Relaxed point defects in VCa3O4 (Pm-3m)

Each is one defect in a periodic cell, named by the atoms that it adds and removes. Nearby atoms may have rearranged, and its site needn't be the most stable one. Unless it was free, the lattice is the bulk crystal's, which may come from another functional.

One V vacancy (Ca36O48V11, net moment 1 μB), relaxed in r2SCAN+U:
95
Lattice="-4.6831 9.3663 -4.6831 18.7325 -14.0494 4.6831 0 -18.7325 0" pbc="T T T"
V -4.683 4.629 -4.682
O -0.019 -0.002 -2.792
O -0.002 -14.037 -2.377
Ca -2.355 -9.366 -2.376
Ca 2.34 -9.367 -2.35
Ca -0.001 -7.034 -2.35
O 0.001 -4.697 -2.394
Ca 2.333 -14.052 -2.335
O 4.677 -14.052 -2.29
Ca -0.003 -11.696 -2.348
O 2.343 -11.707 -2.342
O 0.006 -9.366 -2.285
O 2.345 -7.025 -2.344
Ca 4.682 -7.024 -2.341
Ca -2.341 -4.684 -2.342
Ca 2.335 -4.682 -2.324
O -2.332 -2.333 -2.335
Ca -0.003 -2.346 -2.316
O 2.331 -2.329 -2.341
Ca 2.325 -0.001 -2.302
O -2.332 2.33 -2.335
Ca -0.005 2.34 -2.311
O 2.329 2.325 -2.339
Ca -2.341 4.683 -2.342
O 4.675 -9.369 -2.152
V 9.364 -18.745 -0.061
Ca 11.73 -21.096 -0.001
O 9.358 -21.029 0.004
O 14.049 -20.747 0.001
O 2.657 -18.733 -0.002
V 4.729 -18.731 -0.009
O 7.08 -18.728 -0.004
O 11.655 -18.716 0.001
Ca 2.316 -16.415 0
Ca 7.041 -16.387 -0.005
O 9.368 -16.387 0.004
Ca 11.696 -16.385 -0.005
O 4.698 -16.342 -0.004
V 4.609 -14.063 0.001
V 9.362 -14.058 0.013
O 11.477 -14.051 0.024
V 0.002 -13.997 -0.003
O 2.377 -14.036 0.002
O 7.259 -14.047 0.026
Ca 2.354 -11.7 0.003
O 4.691 -11.719 -0.004
Ca 7.027 -11.715 0
O 9.362 -11.674 0.002
Ca 11.698 -11.72 -0.003
O 0.003 -11.636 0
V 0.071 -9.367 0
O 2.419 -9.366 -0.015
V 4.727 -9.366 -0.02
O 6.756 -9.371 -0.025
V 9.461 -9.357 0
O 11.679 -9.383 -0.002
O 0.003 -7.098 -0.001
O 9.352 -7.078 0.004
Ca 2.355 -7.03 0.005
O 4.685 -7.038 -0.005
Ca 7.01 -7.023 0.005
Ca 11.735 -6.999 0
O 2.394 -4.698 0.001
V 4.683 -4.669 0.046
O 6.972 -4.689 0.001
V 9.321 -4.685 0.008
O 11.392 -4.683 0.005
O 0.002 -2.668 -0.002
O 4.692 -2.382 -0.005
Ca 2.319 -2.323 0.001
Ca 7.025 -2.342 -0.001
O 9.364 -14.049 2.186
Ca 14.051 -25.755 2.308
O 11.719 -25.746 2.337
O 16.382 -25.743 2.338
Ca 11.721 -23.416 2.308
Ca 9.368 -21.088 2.342
O 11.716 -21.082 2.341
Ca 14.05 -21.07 2.316
O 16.382 -21.088 2.338
Ca 11.714 -18.735 2.32
O 11.705 -16.394 2.343
O 14.043 -14.051 2.284
Ca 11.706 -14.05 2.35
Ca 9.363 -11.696 2.34
O 11.708 -11.712 2.34
Ca 14.054 -11.721 2.346
O 9.369 -9.365 2.29
Ca 11.716 -9.366 2.335
Ca 9.366 -7.025 2.341
O 14.047 -18.72 2.394
Ca 14.053 -16.383 2.351
Ca 16.399 -14.051 2.379
O 14.052 -9.379 2.379
O 14.049 -23.415 2.78
